Relaxed structures: Nb6MnRh

In Nb6MnRh, one Rh atom in 4 was replaced by Ir or Au. All runs used one cell of 32 atoms, in which the atoms and the lattice relaxed.

Nb6MnRh (Pm-3), relaxed in r2SCAN+SOC:
{"group": "Pm-3", "cell": {"a": 5.109}, "sites": [["Mn", "1a", 0, 0, 0], ["Nb", "6f", 0, 0.5, 0.2467], ["Rh", "1b", 0.5, 0.5, 0.5]]}

Nb6MnRh (Pm-3), relaxed in HSE06:
{"group": "Pm-3", "cell": {"a": 5.083}, "sites": [["Mn", "1a", 0, 0, 0], ["Nb", "6f", 0, 0.5, 0.2469], ["Rh", "1b", 0.5, 0.5, 0.5]]}

Nb6MnRh (Pm-3), relaxed in HSEsol:
{"group": "Pm-3", "cell": {"a": 5.049}, "sites": [["Mn", "1a", 0, 0, 0], ["Nb", "6f", 0, 0.5, 0.2468], ["Rh", "1b", 0.5, 0.5, 0.5]]}

Ir substituting for Rh in Nb6MnRh (Pm-3), 1 in 4, relaxed in r2SCAN:
{"group": "Im-3", "cell": {"a": 10.219}, "sites": [["Ir", "2a", 0, 0, 0], ["Mn", "8c", 0.25, 0.25, 0.25], ["Nb", "24g", 0, 0.1266, 0.2495], ["Nb", "24g", 0, 0.3734, 0.2499], ["Rh", "6b", 0, 0, 0.5]]}

Ir substituting for Rh in Nb6MnRh (Pm-3), 1 in 4, relaxed in PBEsol:
{"group": "Im-3", "cell": {"a": 10.143}, "sites": [["Ir", "2a", 0, 0, 0], ["Mn", "8c", 0.25, 0.25, 0.25], ["Nb", "24g", 0, 0.1266, 0.2496], ["Nb", "24g", 0, 0.3734, 0.2499], ["Rh", "6b", 0, 0, 0.5]]}

Ir substituting for Rh in Nb6MnRh (Pm-3), 1 in 4, relaxed in r2SCAN+SOC:
{"group": "Im-3", "cell": {"a": 10.219}, "sites": [["Ir", "2a", 0, 0, 0], ["Mn", "8c", 0.25, 0.25, 0.25], ["Nb", "24g", 0, 0.1267, 0.2495], ["Nb", "24g", 0, 0.3735, 0.2498], ["Rh", "6b", 0, 0, 0.5]]}

Ir substituting for Rh in Nb6MnRh (Pm-3), 1 in 4, relaxed in HSE06:
{"group": "Im-3", "cell": {"a": 10.167}, "sites": [["Ir", "2a", 0, 0, 0], ["Mn", "8c", 0.25, 0.25, 0.25], ["Nb", "24g", 0, 0.1266, 0.2495], ["Nb", "24g", 0, 0.3736, 0.2498], ["Rh", "6b", 0, 0, 0.5]]}

Ir substituting for Rh in Nb6MnRh (Pm-3), 1 in 4, relaxed in HSEsol:
{"group": "Im-3", "cell": {"a": 10.1}, "sites": [["Ir", "2a", 0, 0, 0], ["Mn", "8c", 0.25, 0.25, 0.25], ["Nb", "24g", 0, 0.1267, 0.2496], ["Nb", "24g", 0, 0.3735, 0.2499], ["Rh", "6b", 0, 0, 0.5]]}

Au substituting for Rh in Nb6MnRh (Pm-3), 1 in 4, relaxed in r2SCAN:
{"group": "Im-3", "cell": {"a": 10.24}, "sites": [["Au", "2a", 0, 0, 0], ["Mn", "8c", 0.25, 0.25, 0.25], ["Nb", "24g", 0, 0.1275, 0.2534], ["Nb", "24g", 0, 0.3732, 0.2497], ["Rh", "6b", 0, 0, 0.5]]}

Au substituting for Rh in Nb6MnRh (Pm-3), 1 in 4, relaxed in PBEsol:
{"group": "Im-3", "cell": {"a": 10.161}, "sites": [["Au", "2a", 0, 0, 0], ["Mn", "8c", 0.25, 0.25, 0.25], ["Nb", "24g", 0, 0.1276, 0.2533], ["Nb", "24g", 0, 0.3732, 0.2496], ["Rh", "6b", 0, 0, 0.5]]}

Au substituting for Rh in Nb6MnRh (Pm-3), 1 in 4, relaxed in r2SCAN+SOC:
{"group": "Im-3", "cell": {"a": 10.239}, "sites": [["Au", "2a", 0, 0, 0], ["Mn", "8c", 0.25, 0.25, 0.25], ["Nb", "24g", 0, 0.1275, 0.2532], ["Nb", "24g", 0, 0.3732, 0.2497], ["Rh", "6b", 0, 0, 0.5]]}

Au substituting for Rh in Nb6MnRh (Pm-3), 1 in 4, relaxed in HSE06:
{"group": "Im-3", "cell": {"a": 10.189}, "sites": [["Au", "2a", 0, 0, 0], ["Mn", "8c", 0.25, 0.25, 0.25], ["Nb", "24g", 0, 0.1274, 0.2535], ["Nb", "24g", 0, 0.3733, 0.2499], ["Rh", "6b", 0, 0, 0.5]]}

Au substituting for Rh in Nb6MnRh (Pm-3), 1 in 4, relaxed in HSEsol:
{"group": "Im-3", "cell": {"a": 10.12}, "sites": [["Au", "2a", 0, 0, 0], ["Mn", "8c", 0.25, 0.25, 0.25], ["Nb", "24g", 0, 0.1275, 0.2535], ["Nb", "24g", 0, 0.3732, 0.2499], ["Rh", "6b", 0, 0, 0.5]]}
